Relaxed crystal structures

ScPt2Si (P63/mmc), relaxed in r2SCAN:
{"group": "P6_3/mmc", "cell": {"a": 4.161, "c": 8.734}, "sites": [["Sc", "2c", "1/3", "2/3", 0.25], ["Si", "2a", 0, 0, 0], ["Pt", "4f", "1/3", "2/3", 0.5853]]}

ScRh2Si (Fm-3m), relaxed in r2SCAN:
{"group": "Fm-3m", "cell": {"a": 6.122}, "sites": [["Rh", "8c", 0.25, 0.25, 0.25], ["Sc", "4a", 0, 0, 0], ["Si", "4b", 0.5, 0.5, 0.5]]}

Pt2ZrSi (Cmcm), relaxed in r2SCAN:
{"group": "Cmcm", "cell": {"a": 3.873, "b": 9.656, "c": 6.89}, "sites": [["Zr", "4c", 0, 0.0592, 0.25], ["Si", "4c", 0, 0.7755, 0.25], ["Pt", "8f", 0, 0.3602, 0.0482]]}

Pt2TiSi (Cmcm), no spin, relaxed in r2SCAN:
{"group": "Cmcm", "cell": {"a": 3.732, "b": 9.417, "c": 6.835}, "sites": [["Ti", "4c", 0, 0.0545, 0.25], ["Si", "4c", 0, 0.7728, 0.25], ["Pt", "8f", 0, 0.3627, 0.0472]]}
